Relaxed structures: RuAl(110) on Li2O(111) (antifluorite structure)

The metal film is strained to fit the substrate, and the learned potential PET-MAD placed it. DFT then relaxed the substrate's upper half and the film's two nearest planes, with the rest of the film rigid.

The substrate's slab alone (40 Li and 20 O atoms), relaxed in r2SCAN+rVV10:
60
Lattice="4.8386 2.7936 0 -6.4515 5.5872 0 0 0 29.3397" pbc="T T F"
Li -0.005 1.859 5.5
Li 3.221 1.859 5.5
Li -4.843 4.652 5.5
Li -1.618 4.652 5.5
Li 1.608 4.652 5.5
O -3.229 3.721 6.133
O -0.004 3.721 6.133
O 3.222 3.721 6.133
O -4.842 6.515 6.133
O -1.616 6.515 6.133
Li -1.617 2.791 6.797
Li 1.608 2.791 6.797
Li 4.834 2.791 6.797
Li -3.23 5.585 6.797
Li -0.005 5.585 6.797
Li -3.226 3.723 8.118
Li 0 3.723 8.118
Li 3.226 3.723 8.118
Li -4.839 6.516 8.118
Li -1.613 6.516 8.118
O 0.002 0 8.782
O -1.611 2.794 8.782
O 1.615 2.794 8.782
O -3.224 5.588 8.782
O 0.002 5.588 8.782
Li 0 1.862 9.442
Li 3.226 1.862 9.442
Li -4.839 4.656 9.442
Li -1.613 4.656 9.442
Li 1.613 4.656 9.442
Li 0 0 10.759
Li -1.613 2.794 10.759
Li 1.613 2.794 10.759
Li -3.226 5.587 10.759
Li 0 5.587 10.759
O 0.002 1.863 11.419
O -4.836 4.656 11.419
O -1.611 4.656 11.419
O 1.615 4.656 11.419
O -3.224 7.45 11.419
Li 1.614 0.934 12.083
Li -3.225 3.727 12.083
Li 0.001 3.727 12.083
Li 3.227 3.727 12.083
Li -1.612 6.521 12.083
Li -0.002 1.865 13.407
Li 3.223 1.865 13.407
Li -4.841 4.658 13.407
Li -1.615 4.658 13.407
Li 1.611 4.658 13.407
O 1.613 0.936 14.068
O -3.226 3.729 14.068
O 0 3.729 14.068
O 3.226 3.729 14.068
O -1.613 6.523 14.068
Li 0 0.003 14.705
Li -1.613 2.797 14.705
Li 1.613 2.797 14.705
Li -3.226 5.59 14.705
Li 0 5.59 14.705

The strained film alone (16 Al and 16 Ru atoms), relaxed in r2SCAN+rVV10:
32
Lattice="4.8386 2.7936 0 -6.4515 5.5872 0 0 0 29.3397" pbc="T T F"
Al -0.138 1.436 16.741
Al 2.281 2.833 16.741
Al -2.154 4.928 16.741
Al 0.265 6.325 16.741
Ru -2.356 2.484 16.785
Ru 0.063 3.881 16.785
Ru -4.372 5.976 16.785
Ru -1.953 7.373 16.785
Ru 1.071 2.134 18.945
Ru 3.491 3.531 18.945
Ru -3.364 4.229 18.945
Ru -0.945 5.626 18.945
Al -1.147 3.181 18.967
Al 1.273 4.578 18.967
Al -5.582 5.277 18.967
Al -3.163 6.673 18.967
Al -0.139 1.435 21.116
Ru -2.357 2.483 21.116
Al 2.28 2.832 21.116
Ru 0.063 3.88 21.116
Al -2.155 4.927 21.116
Ru -4.373 5.975 21.116
Al 0.264 6.324 21.116
Ru -1.954 7.372 21.116
Ru 1.071 2.134 23.221
Al -1.147 3.181 23.221
Ru 3.49 3.53 23.221
Ru -3.365 4.229 23.221
Al 1.272 4.578 23.221
Al -5.582 5.277 23.221
Ru -0.945 5.626 23.221
Al -3.163 6.673 23.221
